Orthorhombic VTe5 from first principles

VTe5 was derived from TiTe5 (Cmcm; itself a constructed crystal) by replacing Ti by Cr, then replacing Cr by V.

r2SCAN+rVV10: meta-GGA DFT (our DFT code), gave the structure
HSE06: hybrid DFT (our DFT code), at the r2SCAN+rVV10 geometry
rVV10: plane-wave DFT (our DFT code), relaxed for itself

Computing times, on virtual CPUs of a shared AMD EPYC server
Method | k-points | One run
r2SCAN+rVV10 (our DFT code) | 8×8×2 | 85 s on 4 CPUs
rVV10 (our DFT code) | 8×8×2 | 83 s on 2 CPUs
r2SCAN (our DFT code) | 8×8×2 | 2.4 min on 8 CPUs
HSE06 (our DFT code) | 8×8×2 | 3.3 min on 16 CPUs
M06-SX (VASP) | 4×4×1 | not given
PBEsol+DMFT (w2dynamics) | 10×10×2 | not given
One run is the wall time to compute the 12-atom cell from scratch, at fixed geometry with those k-points, plus any analysis of its bands, orbitals and charges, which differs between methods. DMFT's k-points and times are for primitive cells, which can have fewer atoms, and one run covers its bands and all the iterations of its loop.

r2SCAN+rVV10 tends to overstate a metal's moments. HSE06 tends to make a metal's bands too wide and its moments too large, so a GGA is often nearer to measurement. The density of states is a broadened average over interpolated bands, and can be 20% or more from the value at the Fermi level itself. Bulk VTe5 was computed with parallel spins. At its relaxed geometry under rVV10, the lower of two antiparallel starts ends within 15 meV per magnetic atom, so the true order is left open. That test may not hold for r2SCAN+rVV10, which finds much larger moments. A review of the runs doubts the spin moment per atom from M06-SX (VASP), as the k-mesh, or the interpolation on it, may be too coarse.

Property | r2SCAN+rVV10 | HSE06 | rVV10
Formation energy (eV/atom) | −0.196 | n/a | −0.058
Spin moment per atom (μB) | 0.17 | 0.17 | 0.17
Volume per atom (Å³) | 31.60 | n/a | 32.42
Bulk modulus (GPa) | 25 | n/a | n/a
Density of states within 0.4 eV of E_F (states/eV per atom) | 0.27 | 0.19 | 0.41
Shear modulus (GPa) | 11 | n/a | n/a

It has no band gap in r2SCAN+rVV10, and the states at the Fermi level are mainly Te p and V d. It has none in HSE06 either. Dynamical mean-field theory (PBEsol+DMFT in w2dynamics; U = 4.9 eV and J = 0.64 eV on V d; a static U of 2 eV on Te p) describes the paramagnet at 600 K. Such results depend on U and J, and some true Mott insulators stay metals. The paramagnet is a bad metal, in which d electrons of V scatter too strongly to form quasiparticles, so it has no mass enhancement. It has unscreened d moments of up to 1.5 μB.

At 0 K, rVV10 finds almost no stiffness against one strain.

data_VTe5
_symmetry_space_group_name_H-M 'Cmcm'
_symmetry_Int_Tables_number 63
_cell_length_a 3.909
_cell_length_b 14.369
_cell_length_c 13.504
_cell_angle_alpha 90
_cell_angle_beta 90
_cell_angle_gamma 90
loop_
_atom_site_label
_atom_site_fract_x
_atom_site_fract_y
_atom_site_fract_z
V1 0 0.1896 0.75
Te1 0 0.1681 0.25
Te2 0 0.7098 0.0698
Te3 0 0.4228 0.1515